Relaxed structures from a DFT study of an O vacancy near the interface of amorphous Al2O3 on amorphous InGaZn4O7

They can include metastable forms and reference structures, such as a clean host or a free molecule. Learned potentials proposed many of the starting structures, and made any amorphous part.

A reaction's end (Al52Ga11HIn11O154Zn44, charge +1), relaxed in r2SCAN:
273
Lattice="11 0 0 0 11 0 0 0 25.5228" pbc="T T T"
O 2.19 0.311 0.013
Al 3.632 1.339 0.059
Zn 3.586 4.382 0.072
Zn 0.554 1.305 0.209
O 5.537 3.901 0.181
O 8.565 7.748 0.172
Zn 2.275 6.944 0.348
Al 10.686 4.568 0.358
Zn 10.52 7.9 0.431
Zn 5.094 8.63 0.378
Ga 6.648 0.496 0.518
O 7.013 9.727 0.583
In 7.559 5.812 0.668
O 3.211 8.825 0.781
Zn 8.607 2.315 1.411
O 2.993 5.598 1.449
O 6.005 7.197 1.433
O 3.961 1.876 1.712
O 10.409 1.558 1.827
O 6.871 1.367 2.123
O 7.745 3.981 2.068
O 10.842 4.474 2.147
O 0.853 7.615 2.08
In 7.731 8.449 2.132
In 5.693 3.194 2.296
Zn 4.46 6.521 2.396
Zn 1.34 5.711 2.562
O 8.678 6.595 2.561
Zn 2.35 8.898 2.601
Zn 10.663 10.9 2.785
Ga 3.036 0.962 3.045
O 9.516 9.353 2.985
O 1.647 10.686 3.014
Zn 0.31 2.782 3.17
O 4.857 4.875 3.339
Zn 10.471 7.673 3.512
In 8.911 4.819 3.643
O 3.78 7.923 3.611
O 6.938 9.581 3.674
Zn 6.305 0.62 3.845
O 2.143 2.438 3.798
O 4.387 10.986 3.816
O 5.468 2.498 4.412
O 1.922 5.491 4.434
Zn 5.22 8.998 4.44
Ga 8.631 10.01 4.636
O 10.166 3.379 4.706
In 3.391 3.865 4.678
O 10.263 0.171 4.793
Zn 5.724 5.763 4.846
O 0.914 8.4 4.834
O 9.919 6.348 5.038
Zn 2.595 7.311 5.058
Zn 1.054 10.356 5.07
O 7.546 5.019 5.288
O 7.649 0.447 5.363
O 6.345 7.403 5.571
Zn 4.288 0.613 5.679
In 0.336 4.859 5.725
Zn 9.384 1.585 5.918
Ga 8.117 6.861 5.927
O 8.896 8.674 5.896
O 2.418 0.259 6.105
O 4.632 4.67 6.102
In 6.437 3.252 6.209
O 4.987 9.796 6.216
O 1.798 3.608 6.586
In 10.775 8.002 6.588
O 3.258 7.735 6.811
Zn 1.473 1.667 6.92
Zn 6.595 10.854 6.906
O 5.366 1.497 7.072
O 8.152 2.457 7.185
Zn 5.331 8.157 7.212
Zn 2.895 9.658 7.314
O 0.531 6.178 7.427
O 10.677 1.496 7.564
O 0.86 9.431 7.566
O 8.678 6.833 7.753
Zn 4.669 5.165 7.974
O 6.229 4.072 8.232
Zn 2.314 6.821 8.184
Ga 1.967 3.854 8.444
O 6.691 9.669 8.413
Zn 9.641 2.867 8.528
O 5.563 6.806 8.548
Zn 0.035 10.847 8.546
Zn 4.248 1.286 8.639
O 2.493 2.091 8.708
Zn 6.894 2.407 8.915
Zn 7.272 5.616 8.915
Zn 10.212 5.74 8.919
O 3.827 10.375 8.932
In 8.253 8.5 9.043
O 3.074 5.151 9.06
O 0.412 3.95 9.413
O 8.805 4.476 9.401
O 9.48 10.104 9.576
O 2.378 7.649 9.875
O 5.598 1.432 10.096
O 8.531 2.036 10.075
Zn 5.674 10.277 10.056
O 1.133 10.97 10.217
O 10.431 7.139 10.269
O 7.476 7.121 10.399
Zn 5.459 7.327 10.4
In 2.764 9.57 10.554
Ga 8.518 0.334 10.725
In 1.992 1.781 10.769
Ga 1.078 7.208 11.057
O 3.527 3.151 11.185
Ga 8.405 3.684 11.156
Zn 3.452 5.077 11.179
O 4.676 8.927 11.25
Zn 10.68 9.772 11.212
O 6.59 3.97 11.31
Zn 0.351 4.423 11.324
O 7.176 10.305 11.309
Ga 5.32 2.553 11.646
Zn 8.903 6.979 11.694
O 9.597 4.972 11.901
O 4.88 6.164 11.931
O 9.804 0.281 12.041
O 1.177 8.798 12.014
H 4.027 0.455 12.092
O 1.663 5.74 12.069
O 3.088 0.185 12.151
O 0.7 2.69 12.171
O 9.401 8.668 12.62
O 8.548 2.573 12.836
Zn 6.415 5.304 12.777
Ga 10.214 1.788 12.911
Zn 4.716 7.882 12.961
Zn 7.726 9.614 13.022
O 7.951 6.381 13.547
Zn 0.024 8.575 13.617
Zn 9.688 5.554 13.773
O 2.985 7.471 13.875
Al 2.89 10.979 13.944
Zn 4.726 2.599 14.031
Al 2.021 5.998 13.975
Zn 1.663 2.749 14.058
O 6.287 8.391 14.081
O 2.728 4.374 14.166
O 0.244 6.718 14.273
O 0.184 1.37 14.379
O 6.558 4.174 14.413
O 3.098 1.537 14.538
Ga 8.11 3.187 14.546
O 4.115 9.839 14.497
O 7.217 10.662 14.606
O 9.862 3.904 14.73
O 1.535 9.921 14.679
Al 7.518 7.388 14.969
Al 2.909 8.67 15.114
Al 5.771 9.829 15.245
Al 0.352 0.114 15.549
O 9.017 7.874 15.819
O 7.979 1.924 15.884
O 1.876 5.988 15.95
O 9.752 10.434 15.876
Al 8.139 0.206 15.962
O 4.684 3.187 15.976
Al 3.056 4.376 16.02
Al 5.977 4.816 16.02
O 4.386 5.656 15.987
Al 0.287 6.731 16.11
O 1.44 3.298 16.186
Al 10.743 3.885 16.247
O 6.806 6.429 16.239
O 5.358 0.193 16.544
O 3.178 8.285 16.747
O 6.318 8.909 16.683
O 10.224 5.538 16.814
Al 9.743 8.993 16.93
O 7.506 4.199 16.972
O 0.408 8.302 16.953
O 0.902 0.584 17.054
Al 4.881 1.81 17.077
O 9.911 2.923 17.37
Al 3.507 6.411 17.412
Al 1.636 2.048 17.488
Al 8.014 2.568 17.61
Al 8.612 5.403 17.649
O 7.764 10.976 17.713
Al 6.399 7.462 17.794
O 3.311 1.577 17.891
O 3.109 4.613 17.86
Al 1.894 8.584 18.008
Al 6.086 10.247 17.968
O 6.185 2.403 18.186
O 5.011 6.53 18.443
O 7.759 6.611 18.614
O 2.363 7.041 18.64
O 9.511 9.416 18.641
O 2.28 10.063 18.826
O 1.128 2.917 18.93
O 8.787 1.884 19.145
O 5.956 8.822 19.07
Al 8.946 0.118 19.243
Al 3.356 0.403 19.237
Al 10.22 3.063 19.179
O 9.154 4.559 19.189
O 5.118 0.175 19.306
Al 2.515 4.129 19.442
Al 5.744 3.092 19.737
O 0.764 8.431 19.999
Al 10.022 8.495 20.049
O 3.942 3.08 20.105
O 6.452 4.684 20.088
O 1.158 5.224 20.09
Al 5.197 5.925 20.093
Al 8.164 5.629 20.213
O 10.689 0.245 20.253
Al 2.069 6.865 20.362
Al 1.207 10.164 20.398
O 9.369 6.983 20.48
Al 5.036 8.636 20.57
O 7.758 10.764 20.554
O 3.579 5.559 20.654
O 2.463 0.449 20.782
Al 6.115 0.337 20.866
O 10.571 2.995 20.982
O 3.304 8.303 20.965
O 5.912 2.061 21.158
O 5.864 7.157 21.191
Al 0.609 4.322 21.466
O 9.559 9.18 21.637
Al 10.759 1.389 21.695
O 5.277 9.986 21.651
Al 4.249 2.626 21.863
O 2.221 3.722 22.092
O 8.372 5.563 22.062
O 1.825 6.62 22.15
Al 9.045 7.303 22.202
Al 8.409 10.455 22.229
O 0.976 10.04 22.323
O 9.234 1.103 22.519
Al 3.307 5.316 22.542
Al 2.369 0.305 22.578
O 3.972 1.137 22.785
O 4.732 4.077 22.823
Al 2.971 8.064 22.75
O 6.841 0.303 22.99
O 1.075 1.578 22.969
O 10.796 4.799 22.981
O 7.637 7.964 22.989
Al 5.983 7.222 23.087
O 4.215 6.828 23.161
O 10.446 7.489 23.291
O 7.564 3.37 23.398
Al 8.964 4.573 23.359
Al 10.636 9.306 23.372
Al 5.075 10.56 23.39
Al 7.902 1.645 23.547
O 3.26 9.837 23.491
Al 0.819 6.342 23.675
Al 1.664 3.239 23.811
O 8.982 9.936 23.895
Al 6.056 4.215 24.009
O 2.292 5.088 24.113
O 5.759 8.864 24.097
O 6.546 5.884 24.209
O 1.937 7.86 24.227
Al 7.712 8.889 24.561
O 3.051 2.731 24.775
Al 2.131 9.566 25.02
O 5.054 0.401 25.094
O 0.41 3.146 25.129
O 9.076 4.718 25.141
O 0.309 9.549 25.081
O 8.018 1.466 25.275
O 0.347 6.136 25.44

A reaction's end (Al52Ga11HIn11O154Zn44, charge +1), relaxed in r2SCAN:
273
Lattice="11 0 0 0 11 0 0 0 25.5228" pbc="T T T"
O 2.186 0.315 0.011
Al 3.628 1.343 0.061
Zn 3.575 4.389 0.063
Zn 0.55 1.306 0.222
O 5.53 3.901 0.178
O 8.559 7.747 0.173
Al 10.684 4.566 0.358
Zn 2.249 6.966 0.386
Zn 10.514 7.899 0.424
Zn 5.09 8.635 0.385
Ga 6.647 0.499 0.516
O 7.009 9.728 0.585
In 7.557 5.81 0.668
O 3.21 8.835 0.798
Zn 8.613 2.311 1.418
O 2.988 5.594 1.449
O 6.009 7.194 1.435
O 3.956 1.873 1.714
O 10.409 1.549 1.84
O 6.872 1.368 2.123
O 7.747 3.982 2.07
O 10.841 4.468 2.149
O 0.865 7.603 2.068
In 7.736 8.449 2.131
In 5.69 3.19 2.287
Zn 4.458 6.516 2.386
Zn 1.343 5.697 2.576
O 8.7 6.601 2.57
Zn 2.344 8.897 2.633
Zn 10.695 10.893 2.817
O 9.519 9.356 2.982
O 1.655 10.681 3.037
Ga 3.035 0.95 3.05
Zn 0.319 2.773 3.17
O 4.86 4.871 3.331
Zn 10.467 7.663 3.49
In 8.927 4.814 3.64
O 3.783 7.903 3.618
O 6.938 9.57 3.675
Zn 6.314 0.604 3.835
O 2.147 2.434 3.799
O 4.4 10.972 3.798
O 5.448 2.49 4.409
O 1.928 5.468 4.444
Zn 5.218 8.989 4.437
Ga 8.635 10.002 4.634
O 10.178 3.368 4.71
In 3.404 3.851 4.669
O 10.264 0.158 4.806
Zn 5.716 5.771 4.832
O 0.919 8.374 4.797
O 9.93 6.321 5.048
Zn 2.596 7.296 5.067
Zn 1.024 10.326 5.203
O 7.54 5.017 5.267
O 7.647 0.437 5.362
O 6.338 7.398 5.576
Zn 4.311 0.616 5.654
In 0.354 4.832 5.746
Zn 9.402 1.592 5.9
Ga 8.11 6.848 5.918
O 8.891 8.652 5.88
O 2.457 0.292 6.125
O 4.633 4.672 6.095
In 6.434 3.26 6.185
O 4.976 9.785 6.213
O 1.824 3.603 6.635
In 10.771 7.959 6.55
O 3.246 7.73 6.824
Zn 6.594 10.815 6.894
Zn 1.499 1.669 6.965
O 5.394 1.484 7.06
O 8.174 2.486 7.149
Zn 5.327 8.147 7.22
Zn 2.906 9.657 7.328
O 0.548 6.18 7.429
O 0.815 9.521 7.373
O 10.685 1.519 7.548
O 8.676 6.816 7.742
Zn 4.659 5.139 7.971
O 6.218 4.044 8.229
Zn 2.327 6.812 8.21
O 6.673 9.636 8.409
Zn 9.669 2.879 8.527
Ga 1.968 3.836 8.498
O 5.559 6.776 8.541
Zn 0.012 10.843 8.511
Zn 4.225 1.232 8.577
O 2.51 2.096 8.818
Zn 6.953 2.349 8.802
Zn 7.264 5.599 8.888
Zn 10.207 5.737 8.914
O 3.825 10.348 8.944
In 8.247 8.481 9.034
O 3.086 5.136 9.105
O 0.385 3.996 9.396
O 8.788 4.469 9.392
O 9.46 10.093 9.556
O 2.362 7.688 9.873
O 5.636 1.424 9.985
O 8.542 2.029 10.061
Zn 5.654 10.249 10.074
O 1.092 10.933 10.14
O 10.431 7.131 10.259
O 7.479 7.098 10.393
Zn 5.463 7.297 10.393
In 2.786 9.6 10.64
Ga 8.527 0.324 10.716
In 2.068 1.662 10.887
Ga 8.41 3.675 11.134
Ga 1.077 7.202 11.055
Zn 3.45 5.092 11.185
O 4.708 8.875 11.243
Zn 10.718 9.799 11.179
O 3.586 3.158 11.326
O 6.591 3.966 11.328
Zn 0.356 4.401 11.316
O 7.155 10.352 11.318
Ga 5.344 2.572 11.4
Zn 8.914 6.983 11.681
O 9.597 4.964 11.884
O 4.885 6.151 11.948
O 9.809 0.277 12.04
O 1.147 8.77 12.022
O 3.007 0.183 12.06
O 1.674 5.722 12.073
O 0.711 2.685 12.173
O 9.368 8.659 12.619
O 8.531 2.581 12.831
Zn 6.424 5.327 12.781
Ga 10.204 1.793 12.905
H 5.467 1.996 12.937
Zn 4.728 7.891 12.967
Zn 7.708 9.618 13.011
O 7.941 6.337 13.573
Zn 0.002 8.6 13.605
Zn 9.705 5.554 13.747
Al 2.982 0.02 13.773
O 2.991 7.478 13.876
Al 2.047 5.993 13.973
Zn 1.636 2.737 14.08
Zn 4.536 2.885 14.119
O 6.306 8.388 14.083
O 2.824 4.348 14.172
O 0.234 6.732 14.238
O 0.132 1.422 14.412
O 6.439 4.119 14.402
O 3.125 1.566 14.464
Ga 8.068 3.193 14.541
O 4.142 9.86 14.454
O 1.56 9.967 14.636
O 7.224 10.667 14.605
O 9.816 3.92 14.735
Al 7.526 7.384 14.971
Al 2.902 8.732 15.069
Al 5.776 9.839 15.238
Al 0.385 0.119 15.517
O 9.03 7.863 15.824
Al 8.161 0.212 15.949
O 7.968 1.929 15.879
O 1.823 5.938 15.892
O 9.773 10.434 15.858
Al 5.947 4.827 16.046
O 4.363 5.688 16.008
O 4.647 3.236 16.081
Al 3.014 4.417 16.078
Al 0.254 6.738 16.071
O 1.435 3.301 16.186
Al 10.727 3.888 16.237
O 6.798 6.429 16.239
O 5.354 0.198 16.55
O 3.167 8.291 16.7
O 6.321 8.915 16.682
O 10.216 5.54 16.81
O 0.413 8.3 16.931
Al 9.755 9.002 16.922
O 0.909 0.585 17.038
O 7.498 4.199 16.953
Al 4.877 1.807 17.105
O 9.907 2.924 17.367
Al 3.534 6.451 17.442
Al 1.625 2.049 17.498
Al 8.014 2.567 17.607
Al 8.606 5.404 17.64
O 7.777 10.978 17.702
Al 6.411 7.476 17.798
O 3.3 1.578 17.905
O 3.075 4.671 17.89
Al 1.904 8.608 17.957
Al 6.094 10.255 17.963
O 6.195 2.401 18.199
O 5.028 6.543 18.458
O 7.764 6.615 18.609
O 2.376 7.09 18.642
O 9.524 9.418 18.637
O 2.265 10.062 18.825
O 1.124 2.934 18.933
O 8.79 1.885 19.144
O 5.963 8.833 19.073
Al 8.953 0.121 19.241
Al 3.349 0.396 19.24
Al 10.217 3.07 19.177
O 9.142 4.558 19.181
O 5.115 0.179 19.304
Al 2.512 4.156 19.47
Al 5.749 3.098 19.744
O 0.755 8.424 20.041
O 3.947 3.091 20.105
O 6.452 4.691 20.091
O 1.142 5.252 20.094
Al 5.194 5.928 20.107
Al 10.016 8.496 20.053
Al 8.163 5.633 20.212
O 10.69 0.246 20.255
Al 2.043 6.903 20.363
Al 1.204 10.158 20.408
O 9.361 6.985 20.483
O 3.57 5.565 20.649
Al 5.037 8.642 20.573
O 7.76 10.77 20.551
O 2.462 0.441 20.786
Al 6.115 0.341 20.863
O 10.564 3.004 20.981
O 3.304 8.315 20.974
O 5.913 2.063 21.162
O 5.863 7.163 21.195
Al 0.596 4.338 21.464
O 9.55 9.183 21.639
Al 10.757 1.397 21.693
O 5.28 9.992 21.653
Al 4.25 2.627 21.861
O 2.211 3.732 22.078
O 8.37 5.564 22.062
O 1.826 6.63 22.155
Al 9.043 7.305 22.206
Al 8.407 10.46 22.23
O 0.971 10.047 22.333
O 9.234 1.108 22.52
Al 3.297 5.321 22.538
Al 2.365 0.307 22.583
O 3.969 1.14 22.783
O 4.727 4.081 22.82
Al 2.972 8.065 22.76
O 6.842 0.305 22.993
O 1.075 1.586 22.962
O 10.79 4.804 22.984
O 7.635 7.962 22.996
Al 5.98 7.223 23.092
O 4.214 6.825 23.162
O 10.446 7.493 23.294
O 7.56 3.371 23.398
Al 8.959 4.575 23.361
Al 10.634 9.31 23.377
Al 5.073 10.564 23.392
Al 7.902 1.648 23.55
O 3.259 9.84 23.496
Al 0.823 6.345 23.681
Al 1.658 3.241 23.805
O 8.979 9.939 23.898
Al 6.05 4.215 24.007
O 2.284 5.083 24.107
O 5.755 8.865 24.1
O 6.544 5.882 24.21
O 1.943 7.859 24.241
Al 7.707 8.891 24.562
O 3.047 2.733 24.77
Al 2.131 9.567 25.03
O 5.053 0.407 25.093
O 0.406 3.143 25.129
O 9.072 4.716 25.143
O 0.308 9.547 25.086
O 8.019 1.469 25.278
O 0.34 6.133 25.439

A reaction's end (Al52Ga11HIn11O154Zn44, charge +1), relaxed in r2SCAN:
273
Lattice="11 0 0 0 11 0 0 0 25.5228" pbc="T T T"
O 2.19 0.306 0.018
Al 3.631 1.335 0.067
Zn 3.584 4.386 0.062
Zn 0.555 1.298 0.228
O 5.538 3.897 0.178
O 8.56 7.74 0.174
Al 10.69 4.559 0.36
Zn 2.252 6.958 0.381
Zn 10.516 7.89 0.412
Zn 5.091 8.628 0.382
Ga 6.65 0.494 0.521
O 7.014 9.725 0.587
In 7.559 5.806 0.665
O 3.211 8.826 0.798
Zn 8.614 2.31 1.42
O 6.013 7.191 1.437
O 2.99 5.59 1.45
O 3.959 1.867 1.722
O 10.41 1.548 1.845
O 6.869 1.367 2.129
O 7.749 3.981 2.072
O 0.864 7.599 2.062
In 7.734 8.449 2.135
O 10.843 4.467 2.151
In 5.692 3.186 2.287
Zn 4.457 6.519 2.386
Zn 1.345 5.697 2.577
O 8.705 6.604 2.575
Zn 2.338 8.896 2.631
Zn 10.687 10.896 2.832
O 9.511 9.359 2.994
O 1.649 10.681 3.045
Ga 3.03 0.949 3.056
Zn 0.316 2.774 3.173
O 4.867 4.868 3.322
Zn 10.462 7.662 3.478
In 8.925 4.816 3.643
O 3.783 7.907 3.619
O 6.931 9.571 3.679
Zn 6.304 0.603 3.84
O 2.143 2.436 3.802
O 4.391 10.977 3.818
O 5.431 2.49 4.432
O 1.93 5.468 4.447
Zn 5.208 9.002 4.449
Ga 8.621 10.007 4.645
O 10.175 3.373 4.714
In 3.412 3.849 4.659
O 10.252 0.163 4.822
Zn 5.72 5.775 4.821
O 0.918 8.377 4.783
O 9.929 6.327 5.054
Zn 2.595 7.301 5.066
Zn 1.021 10.329 5.207
O 7.538 5.022 5.268
O 7.631 0.445 5.368
O 6.326 7.403 5.583
Zn 4.307 0.649 5.672
In 0.354 4.835 5.747
Zn 9.377 1.601 5.911
Ga 8.097 6.848 5.919
O 8.874 8.659 5.896
O 2.448 0.311 6.135
O 4.631 4.687 6.081
In 6.427 3.26 6.213
O 4.976 9.813 6.223
In 10.763 7.956 6.529
O 1.817 3.603 6.648
O 3.243 7.751 6.823
Zn 6.586 10.87 6.926
Zn 1.481 1.679 6.971
O 5.36 1.512 7.111
O 8.139 2.471 7.172
Zn 5.326 8.185 7.227
Zn 2.914 9.684 7.327
O 0.543 6.188 7.431
O 0.813 9.512 7.356
O 10.672 1.537 7.563
O 8.662 6.815 7.74
Zn 4.668 5.211 7.927
O 6.211 4.098 8.224
Zn 2.301 6.85 8.2
O 6.656 9.689 8.441
Zn 9.602 2.884 8.519
Ga 1.944 3.853 8.504
Zn 10.978 10.831 8.473
Zn 4.218 1.257 8.649
O 5.557 6.826 8.555
O 2.5 2.127 8.879
Zn 6.846 2.446 8.947
Zn 7.265 5.628 8.905
Zn 10.201 5.746 8.927
In 8.234 8.502 8.992
O 3.814 10.363 8.958
O 3.094 5.151 9.053
O 0.376 4.026 9.412
O 8.78 4.486 9.407
O 9.437 10.107 9.528
O 2.412 7.624 9.92
O 5.537 1.499 10.134
O 8.501 2.049 10.062
Zn 5.647 10.323 10.12
O 1.075 10.863 10.088
O 10.414 7.182 10.236
O 7.497 7.136 10.383
Zn 5.513 7.377 10.406
In 2.784 9.584 10.643
Ga 8.53 0.342 10.698
In 1.947 1.607 10.859
Zn 3.453 5.349 11.02
Ga 1.044 7.217 11.053
Ga 8.415 3.697 11.159
Zn 10.683 9.756 11.157
O 6.595 3.94 11.344
Zn 0.37 4.404 11.339
O 4.713 8.922 11.267
O 7.162 10.392 11.343
O 3.43 3.318 11.414
Zn 8.903 7.006 11.697
Ga 5.419 2.466 11.759
O 9.613 4.987 11.893
O 4.92 6.192 11.932
O 9.853 0.302 11.975
O 1.15 8.778 12.018
O 2.933 0.198 12.059
O 1.664 5.752 12.052
O 0.706 2.677 12.177
H 3.193 3.492 12.35
O 9.393 8.694 12.618
O 8.559 2.58 12.841
Zn 6.419 5.293 12.79
Ga 10.213 1.778 12.908
Zn 4.737 7.902 12.979
Zn 7.718 9.634 13.021
O 7.958 6.382 13.542
Zn 0.022 8.613 13.622
Zn 9.7 5.567 13.764
Al 2.947 10.989 13.77
O 2.995 7.466 13.869
Al 2.021 5.998 13.961
Zn 4.791 2.484 14.103
Zn 1.627 2.69 14.147
O 2.704 4.343 14.123
O 6.316 8.403 14.081
O 0.248 6.734 14.262
O 0.131 1.378 14.41
O 6.578 4.168 14.425
O 4.135 9.845 14.442
O 3.106 1.504 14.519
Ga 8.137 3.193 14.559
O 1.544 9.926 14.642
O 7.223 10.681 14.613
O 9.88 3.926 14.738
Al 7.532 7.39 14.966
Al 2.908 8.709 15.072
Al 5.774 9.838 15.236
Al 0.385 0.092 15.535
O 9.028 7.863 15.826
O 7.999 1.927 15.893
O 1.871 5.953 15.923
O 9.771 10.423 15.874
Al 8.164 0.206 15.964
O 4.687 3.164 15.984
Al 3.062 4.361 16.005
Al 5.992 4.818 16.02
O 4.388 5.635 15.968
Al 0.295 6.733 16.095
O 1.452 3.282 16.192
O 6.8 6.435 16.227
Al 10.759 3.898 16.257
O 5.356 0.19 16.546
O 3.184 8.279 16.701
O 6.32 8.91 16.677
O 10.243 5.547 16.83
O 0.423 8.3 16.942
Al 9.757 8.988 16.931
O 0.915 0.57 17.048
O 7.518 4.205 16.978
Al 4.886 1.799 17.102
O 9.921 2.937 17.376
Al 3.517 6.401 17.396
Al 1.639 2.031 17.5
Al 8.026 2.572 17.614
Al 8.633 5.4 17.661
O 7.775 10.966 17.712
O 3.111 4.611 17.85
Al 6.406 7.46 17.784
O 3.313 1.567 17.906
Al 1.924 8.587 17.966
Al 6.095 10.239 17.962
O 6.197 2.402 18.194
O 5.02 6.519 18.427
O 7.765 6.609 18.609
O 2.378 7.051 18.626
O 9.527 9.408 18.643
O 2.286 10.046 18.826
O 1.135 2.916 18.932
O 8.802 1.876 19.142
O 5.956 8.815 19.066
Al 8.956 0.11 19.243
Al 3.362 0.385 19.241
Al 10.229 3.062 19.184
O 9.158 4.556 19.202
O 5.127 0.17 19.303
Al 2.525 4.135 19.439
Al 5.752 3.093 19.744
O 0.768 8.411 20.03
O 3.951 3.082 20.102
O 6.457 4.685 20.091
O 1.161 5.226 20.085
Al 5.2 5.925 20.083
Al 10.027 8.488 20.057
Al 8.162 5.628 20.219
O 10.699 0.234 20.257
Al 2.063 6.878 20.353
Al 1.216 10.145 20.404
O 9.361 6.982 20.485
O 3.581 5.559 20.642
Al 5.042 8.634 20.571
O 7.766 10.761 20.556
O 2.471 0.432 20.784
Al 6.122 0.334 20.863
O 10.579 2.989 20.984
O 3.309 8.304 20.967
O 5.916 2.056 21.161
O 5.869 7.153 21.186
Al 0.617 4.319 21.462
O 9.564 9.177 21.644
Al 10.766 1.381 21.695
O 5.286 9.984 21.652
Al 4.247 2.623 21.861
O 2.23 3.714 22.085
O 8.377 5.558 22.068
O 1.832 6.615 22.148
Al 9.048 7.297 22.209
Al 8.413 10.45 22.233
O 0.982 10.034 22.33
O 9.242 1.098 22.523
Al 3.31 5.312 22.534
Al 2.374 0.298 22.581
O 3.975 1.133 22.784
O 4.736 4.074 22.82
Al 2.975 8.057 22.753
O 6.848 0.298 22.997
O 1.083 1.573 22.966
O 10.804 4.789 22.98
O 7.639 7.959 22.991
Al 5.986 7.216 23.086
O 4.221 6.821 23.156
O 10.452 7.482 23.295
O 7.57 3.363 23.399
Al 8.973 4.564 23.36
Al 10.64 9.3 23.373
Al 5.079 10.559 23.392
O 3.266 9.833 23.496
Al 7.91 1.639 23.553
Al 0.832 6.334 23.676
Al 1.667 3.232 23.81
O 8.985 9.93 23.9
Al 6.059 4.209 24.005
O 2.295 5.077 24.106
O 5.761 8.858 24.101
O 6.547 5.878 24.208
O 1.949 7.85 24.235
Al 7.709 8.885 24.562
O 3.054 2.726 24.777
Al 2.136 9.559 25.027
O 5.056 0.4 25.097
O 0.413 3.135 25.133
O 9.079 4.711 25.143
O 0.314 9.539 25.081
O 8.022 1.464 25.283
O 0.347 6.124 25.436
